Relaxed structures from a DFT study of an O vacancy near the interface of Al2O3 on 4H-SiC(0001)

They can include metastable forms and reference structures, such as a clean host or a free molecule. Learned potentials proposed many of the starting structures, and made any amorphous part.

A periodic cell (Al100C150H8O161Si150), relaxed in HSE06:
569
Lattice="10.6706 11.0892 0 -11.5242 11.0892 0 0.2194 0.2714 24.2736" pbc="T T T"
C -3.359 11.877 0.128
C 7.737 11.878 0.125
C -0.784 3.075 0.226
C -3.796 3.738 0.217
C -4.624 6.646 0.23
C 0.425 8.202 0.21
C -5.523 9.618 0.189
C 5.575 9.619 0.186
C -1.21 14.163 0.225
C -4.222 14.827 0.217
C -7.254 15.519 0.182
C 3.844 15.519 0.185
C -5.05 17.736 0.228
C -0.002 19.288 0.21
C 0.043 0.083 0.288
C -7.68 7.509 0.281
C 3.418 7.509 0.277
C -2.431 8.904 0.257
C -8.523 10.472 0.273
C 2.576 10.473 0.277
C -0.383 11.171 0.293
C -6.361 12.597 0.322
C 4.736 12.599 0.324
C -2.858 19.993 0.255
C 2.202 2.329 0.374
C 1.279 5.228 0.37
C -1.649 5.97 0.433
C 1.778 13.418 0.375
C 0.852 16.316 0.37
C -2.075 17.058 0.432
Si -2.503 2.512 0.796
Si -6.37 6.183 0.775
Si 4.728 6.183 0.77
Si -4.215 8.391 0.799
Si 6.883 8.392 0.796
Si -5.051 11.345 0.811
Si 6.047 11.346 0.81
Si -2.928 13.601 0.796
Si -5.927 14.35 0.848
Si 0.447 1.831 0.885
Si -3.378 5.439 0.909
Si 1.692 7.008 0.869
Si -7.188 9.201 0.907
Si 3.91 9.202 0.906
Si -10.235 9.89 0.885
Si 0.863 9.891 0.889
Si -2.109 10.671 0.861
Si 8.988 10.672 0.858
Si 0.022 12.921 0.886
Si 5.17 14.351 0.852
Si -3.803 16.529 0.908
Si 1.265 18.095 0.871
Si 2.624 4.047 1.005
Si -1.195 7.692 0.992
Si -8.046 12.152 0.986
Si 3.052 12.153 0.991
Si 2.198 15.135 1.008
Si -1.621 18.78 0.991
Si -0.402 4.732 1.058
Si -0.828 15.82 1.058
C -2.506 2.512 2.728
C -6.37 6.215 2.713
C 4.728 6.216 2.707
C -4.2 8.428 2.719
C 6.899 8.429 2.716
C -5.063 11.376 2.729
C 6.034 11.377 2.73
C -2.932 13.601 2.728
C 0.482 1.794 2.78
C 2.609 4.016 2.85
C -3.374 5.461 2.795
C 1.742 6.958 2.775
C -1.225 7.697 2.846
C -7.216 9.195 2.782
C 3.882 9.196 2.78
C -10.191 9.915 2.777
C 0.907 9.916 2.78
C -2.083 10.658 2.759
C 9.014 10.658 2.757
C -8.06 12.137 2.83
C 3.038 12.139 2.834
C 0.057 12.884 2.782
C -5.929 14.349 2.753
C 5.168 14.349 2.758
C -3.799 16.55 2.792
C 1.316 18.046 2.778
C -1.65 18.786 2.845
C -0.388 4.732 2.888
C 2.183 15.105 2.854
C -0.813 15.82 2.889
Si -1.237 1.293 3.395
Si -2.109 4.224 3.436
Si -5.088 4.986 3.395
Si 3.04 5.75 3.415
Si -2.945 7.193 3.411
Si -5.92 7.937 3.363
Si 5.178 7.938 3.358
Si -8.918 8.681 3.413
Si 2.179 8.682 3.411
Si -0.805 9.431 3.42
Si -3.789 10.151 3.38
Si 7.309 10.152 3.379
Si -6.761 10.9 3.416
Si 4.337 10.901 3.417
Si -9.776 11.637 3.418
Si 1.322 11.638 3.422
Si -1.662 12.382 3.396
Si -4.639 13.107 3.367
Si 6.458 13.108 3.37
Si -7.618 13.868 3.435
Si 3.479 13.869 3.442
Si -2.534 15.313 3.435
Si -5.513 16.076 3.388
Si 2.613 16.839 3.422
Si -3.371 18.283 3.408
Si -1.232 20.52 3.418
Si 0.903 3.501 3.461
Si 0.053 6.469 3.461
Si 0.478 14.59 3.467
Si -0.373 17.558 3.464
C -1.233 1.292 5.296
C 0.908 3.499 5.335
C -2.095 4.234 5.321
C 3.041 5.733 5.307
C 0.054 6.463 5.335
C -2.944 7.198 5.303
C -5.925 7.935 5.275
C 5.174 7.938 5.268
C 2.184 8.677 5.303
C -0.803 9.429 5.306
C -3.791 10.15 5.28
C 7.306 10.152 5.279
C -6.775 10.895 5.301
C 4.323 10.897 5.303
C -9.768 11.634 5.306
C 1.329 11.635 5.311
C -1.657 12.38 5.296
C -4.645 13.108 5.275
C 6.451 13.109 5.28
C -7.625 13.856 5.316
C 3.472 13.857 5.325
C 0.484 14.588 5.342
C -2.52 15.324 5.32
C -5.507 16.075 5.286
C 5.589 16.074 5.295
C 2.614 16.82 5.316
C -0.372 17.551 5.339
C -3.369 18.289 5.299
C 1.758 19.764 5.306
C -1.229 20.518 5.305
Si 0.477 1.773 5.934
Si 2.618 4.002 5.935
Si -0.381 4.733 5.941
Si -3.374 5.474 5.929
Si 4.749 6.221 5.921
Si 1.761 6.956 5.942
Si -1.235 7.7 5.927
Si -4.223 8.43 5.92
Si 6.875 8.431 5.916
Si -7.202 9.168 5.923
Si 3.895 9.168 5.92
Si 0.906 9.908 5.931
Si -2.089 10.654 5.919
Si 9.008 10.655 5.917
Si -5.068 11.383 5.913
Si 6.029 11.384 5.916
Si -8.058 12.127 5.924
Si 3.04 12.127 5.931
Si 0.051 12.862 5.941
Si -2.947 13.601 5.927
Si 8.148 13.602 5.931
Si -5.913 14.349 5.917
Si 5.182 14.349 5.928
Si 2.193 15.091 5.949
Si -0.806 15.821 5.949
Si -3.798 16.566 5.923
Si 4.32 17.306 5.934
Si -1.661 18.79 5.928
Si 0.48 20.996 5.931
Si 1.335 18.043 5.95
C 0.484 1.77 7.816
C 2.62 3.996 7.818
C -0.377 4.732 7.821
C -3.363 5.477 7.814
C 4.752 6.218 7.81
C 1.761 6.945 7.823
C -1.233 7.701 7.804
C -4.226 8.428 7.808
C 6.873 8.43 7.802
C -7.207 9.167 7.818
C 3.89 9.167 7.813
C 0.909 9.898 7.814
C -2.091 10.654 7.803
C 9.008 10.653 7.801
C -5.077 11.378 7.798
C 6.019 11.378 7.803
C -8.058 12.127 7.807
C 3.04 12.127 7.816
C 0.056 12.859 7.824
C -2.951 13.601 7.815
C 8.144 13.602 7.823
C 5.186 14.35 7.819
C -5.909 14.352 7.804
C 2.196 15.084 7.837
C -0.802 15.818 7.831
C -3.786 16.57 7.803
C 4.323 17.301 7.828
C 1.335 18.03 7.834
C -1.658 18.79 7.804
C 0.485 20.987 7.814
Si -0.808 2.999 8.427
Si -1.657 5.981 8.442
Si 3.466 7.442 8.447
Si 0.475 8.171 8.448
Si -2.52 8.927 8.437
Si -0.374 11.125 8.434
Si -3.384 11.873 8.438
Si 7.713 11.869 8.438
Si -6.345 12.623 8.421
Si 4.752 12.622 8.436
Si -9.328 13.36 8.444
Si -1.24 14.085 8.438
Si -7.193 15.579 8.435
Si -2.082 17.071 8.443
Si -2.945 20.015 8.435
Si -0.799 22.215 8.429
Si 1.335 5.22 8.452
Si -4.637 6.703 8.461
Si -5.501 9.656 8.457
Si 5.596 9.652 8.454
Si -8.485 10.407 8.451
Si 2.611 10.405 8.451
Si 1.768 13.358 8.458
Si -4.209 14.862 8.453
Si 6.881 14.859 8.47
Si 3.906 15.572 8.467
Si 0.909 16.304 8.472
Si -5.062 17.792 8.451
Si 3.04 18.531 8.46
Si 0.05 19.26 8.451
C -0.815 2.988 10.302
C -1.637 5.997 10.312
C -4.628 6.696 10.345
C 3.456 7.431 10.341
C 0.483 8.156 10.342
C -2.526 8.933 10.313
C 8.574 8.934 10.312
C -0.371 11.109 10.315
C -3.409 11.867 10.331
C 7.69 11.862 10.333
C -6.346 12.637 10.293
C 4.751 12.629 10.312
C -1.254 14.069 10.317
C -7.192 15.571 10.328
C -2.063 17.087 10.313
C -5.055 17.785 10.335
C 0.06 19.246 10.343
C -0.794 22.201 10.31
C 1.336 5.201 10.353
C -5.513 9.647 10.361
C 5.583 9.637 10.355
C -8.485 10.421 10.355
C 2.608 10.412 10.354
C -9.323 13.366 10.355
C 1.773 13.358 10.369
C -4.199 14.885 10.366
C 6.892 14.876 10.4
C 3.913 15.557 10.377
C 0.911 16.281 10.379
C 3.032 18.524 10.355
Si 0.478 1.757 10.889
Si 2.631 4 10.943
Si -0.396 4.728 10.925
Si 4.766 6.213 10.935
Si 3.872 9.148 10.946
Si 0.903 9.873 10.949
Si -2.102 10.653 10.901
Si 9.002 10.651 10.9
Si 0.044 12.842 10.902
Si -2.972 13.588 10.895
Si 8.147 13.585 10.867
Si -5.898 14.351 10.914
Si -0.833 15.809 10.941
Si 0.483 20.965 10.946
Si -3.303 5.542 11.039
Si 1.755 6.914 10.962
Si -1.24 7.722 10.957
Si -4.223 8.418 10.993
Si 6.876 8.413 10.99
Si -7.22 9.159 10.956
Si -5.123 11.376 10.975
Si 5.972 11.359 10.981
Si 3.061 12.138 10.963
Si -8.031 12.152 10.957
Si 5.197 14.324 10.982
Si 2.205 15.073 10.987
Si -3.732 16.628 11.031
Si 4.341 17.303 10.957
Si 1.329 18.002 10.97
Si -1.664 18.809 10.957
H 0.486 1.716 12.366
H 4.734 6.189 12.426
H 0.059 12.794 12.376
H 4.315 17.293 12.448
O -0.471 4.687 12.511
O -2.031 10.739 12.533
O 9.092 10.743 12.534
O 8.085 13.522 12.53
O -0.949 15.748 12.522
O 2.788 4.021 12.624
O 1.837 6.867 12.625
O -1.353 7.906 12.609
O -4.188 8.287 12.591
O 6.917 8.278 12.586
O 3.731 9.217 12.597
O -7.349 9.254 12.608
O 0.875 9.677 12.593
O -5.356 11.42 12.602
O 5.73 11.368 12.601
O 3.203 12.203 12.642
O -7.887 12.25 12.634
O -3.101 13.531 12.555
O -5.907 14.285 12.586
O 1.414 17.961 12.631
O -1.772 18.993 12.609
O 0.46 20.771 12.589
O -3.073 5.719 12.665
O 5.212 14.178 12.692
O 2.362 15.067 12.666
O -3.512 16.794 12.661
Al -6.854 10.828 13.47
Al 4.222 10.779 13.455
Al -2.981 7.445 13.554
Al -7.49 14.009 13.55
Al -3.4 18.526 13.551
Al -1.65 4.181 13.686
Al 2.005 8.486 13.671
Al -0.935 9.442 13.683
Al -1.973 12.139 13.74
Al 9.177 12.157 13.727
Al 6.666 13.541 13.682
Al 3.548 13.876 13.696
Al -2.176 15.207 13.654
Al 1.589 19.577 13.668
Al -1.351 20.54 13.676
Al -4.617 13.47 13.756
Al 2.557 5.429 13.928
Al 2.141 16.497 13.94
O -0.747 2.651 14.143
O -1.223 13.714 14.132
O -0.636 11.122 14.403
O 10.49 11.138 14.401
O -3.282 3.822 14.574
O -2.401 8.918 14.611
O -8.374 10.146 14.595
O 2.7 10.13 14.58
O -3.575 12.128 14.599
O 7.538 12.153 14.564
O -6.376 13.065 14.637
O -3.789 14.88 14.585
O -2.816 20.01 14.605
O 3.939 4.405 14.725
O 2.866 7.087 14.725
O 3.525 15.506 14.745
O 2.444 18.178 14.727
O 0.468 8.782 14.78
O 0.055 19.891 14.772
Al -10 11.044 14.877
Al 1.072 11.045 14.864
O -9.49 12.76 14.898
O 1.548 12.77 14.851
O 1.278 4.558 14.968
O 0.838 15.642 14.964
Al 0.726 2.807 15.076
O -1.296 5.294 15.063
O -5.956 10.492 15.143
O 5.141 10.469 15.088
Al 0.245 13.903 15.053
O -1.754 16.315 15.051
O -3.471 6.842 15.235
O -3.884 17.927 15.235
Al -3.14 5.175 15.738
Al 6.64 11.233 15.738
Al -3.561 16.244 15.721
Al -4.419 11.2 15.782
Al 0.171 5.514 15.996
Al 4.185 12.58 16.031
Al -0.285 16.587 15.98
Al -7.281 9.633 16.069
Al 3.813 9.668 16.059
Al -2.945 8.402 16.218
Al -6.787 12.479 16.24
Al -3.379 19.506 16.208
Al -7.084 15.493 16.415
Al 4.02 15.528 16.429
Al 2.85 7.192 16.483
Al 2.399 18.271 16.482
O -0.134 2.406 16.644
O 0.992 6.915 16.646
Al 0.378 8.641 16.613
O -10.517 10.684 16.623
O 0.574 10.698 16.62
O -0.581 13.498 16.639
O 0.531 18.002 16.61
Al -0.06 19.728 16.597
O 5.891 12.569 16.729
O 5.821 15.514 16.734
O -6.574 8.028 16.824
O 4.525 8.037 16.82
O -8.794 8.898 16.849
O 2.312 8.917 16.842
O -5.298 15.479 16.763
O -3.733 10.03 16.895
O 7.341 10.069 16.867
O -5.128 12.488 16.896
O -7.635 11.138 17.027
O 3.452 11.194 16.975
O -7.479 13.874 17.135
O 3.626 13.927 17.147
O -1.828 19.584 17.15
O -1.394 8.47 17.155
O -2.202 5.09 17.318
O 3.258 5.553 17.264
O -2.636 16.18 17.317
O 2.82 16.66 17.277
Al 0.232 0.953 17.559
O 0.349 4.717 17.639
Al -0.199 12.055 17.571
Al 6.389 14.045 17.65
O -0.078 15.81 17.64
Al -1.071 3.587 17.747
O -3.808 7.463 17.712
Al -4.68 14.052 17.7
O -4.238 18.572 17.705
Al 1.935 10.484 17.833
Al -1.488 14.678 17.76
Al -9.182 10.451 17.862
O 8.081 13.722 18.045
O -2.999 13.741 18.102
Al -5.472 7.797 18.201
Al 5.621 7.801 18.198
Al 1.883 5.188 18.413
Al -2.455 6.5 18.363
O -9.688 12.197 18.386
O 1.415 12.211 18.38
Al 1.457 16.261 18.423
Al -2.894 17.591 18.356
O -1.446 11.241 18.544
O 9.655 11.247 18.539
O 0.577 9.079 18.622
Al -8.253 13.211 18.576
Al 2.869 13.208 18.555
O 0.152 20.166 18.628
Al -3.971 10.326 18.683
Al 7.122 10.325 18.662
O -5.551 9.496 18.891
O 5.546 9.497 18.887
Al -1.199 9.083 18.98
Al -1.628 20.176 18.976
O -0.497 2.651 19.242
O 2.366 3.564 19.2
O -0.889 13.714 19.236
O 1.955 14.65 19.206
O 2.704 10.008 19.324
O 5.731 14.564 19.34
O -1.281 7.255 19.428
O -8.401 10.001 19.353
Al -2.378 12.563 19.404
Al 8.706 12.568 19.38
O -5.369 14.563 19.366
O -1.715 18.347 19.419
O -5.737 6.471 19.512
O 5.356 6.476 19.513
O -4.154 11.913 19.55
O 6.932 11.92 19.509
O -6.93 12.285 19.485
O 4.174 12.285 19.483
O -2.906 9.317 19.616
O 8.19 9.329 19.606
O 1.698 6.446 19.686
Al -6.791 10.475 19.68
Al 4.309 10.479 19.678
O 1.264 17.528 19.689
O -2.964 5.526 19.764
Al 1.783 8.443 19.83
O -3.401 16.622 19.761
Al 1.351 19.515 19.842
Al -4.621 5.127 19.938
Al -5.056 16.22 19.947
Al 0.994 2.852 20.11
Al 0.593 13.928 20.113
Al 5.482 13.161 20.443
Al -5.616 13.153 20.46
O -7.722 8.131 20.615
O 3.377 8.145 20.61
Al -1.671 6.301 20.928
Al -2.102 17.393 20.922
O -0.894 9.707 20.971
O -1.321 20.797 20.964
Al -6.672 6.893 21.058
Al 4.42 6.902 21.058
O -10.025 12.473 21.05
O 1.086 12.461 21.057
O 0.674 4.19 21.197
O -1.914 12.256 21.207
O 9.172 12.253 21.192
O 0.252 15.268 21.198
Al 1.5 5.822 21.428
Al -2.585 9.195 21.416
Al 8.51 9.2 21.407
O -6.592 10.327 21.444
O 4.503 10.332 21.443
Al 1.073 16.903 21.43
O 1.367 9.101 21.52
Al -0.377 11.362 21.503
Al 10.71 11.366 21.496
O 0.938 20.176 21.527
O 3.419 5.482 21.61
O -7.115 13.652 21.613
O 3.99 13.655 21.611
O 2.993 16.567 21.612
O -0.079 6.852 21.738
O -2.823 7.407 21.715
O -0.511 17.935 21.734
O -3.252 18.501 21.709
O -4.653 5.151 21.778
O -4.328 13.435 21.794
O 6.771 13.436 21.781
O -5.079 16.244 21.783
O -5.375 7.876 21.86
O 5.721 7.881 21.861
O -1.855 4.703 22.02
Al -8.075 9.331 22.048
Al 3.023 9.336 22.049
O -3.838 10.363 21.974
O 7.256 10.368 21.965
O -2.283 15.791 22.015
Al -8.554 12.539 22.134
Al 2.558 12.537 22.134
Al -3.274 12.036 22.384
Al 7.822 12.039 22.38
Al -3.445 3.963 22.521
Al -0.013 8.539 22.528
Al -5.353 9.595 22.496
Al 5.744 9.6 22.494
Al -3.871 15.053 22.523
Al -0.443 19.62 22.53
Al -4.216 6.787 22.574
Al -7.592 15.161 22.624
Al 3.51 15.159 22.626
Al -4.643 17.881 22.572
Al -0.262 4.223 22.742
Al -0.69 15.308 22.739
O -8.348 10.967 23.046
O -7.567 8.063 23.146
O 3.525 8.06 23.141
O -1.746 9.145 23.134
O 2.756 10.967 23.051
O -11.151 11.44 23.148
O -2.173 20.236 23.13
O 2.602 2.82 23.194
O 1.223 5.267 23.23
O -0.049 11.428 23.155
O 2.184 13.905 23.196
O 0.794 16.354 23.231
H -6.168 12.863 23.502
H 4.929 12.867 23.504
H -1.378 6.29 23.619
H -1.802 17.376 23.618
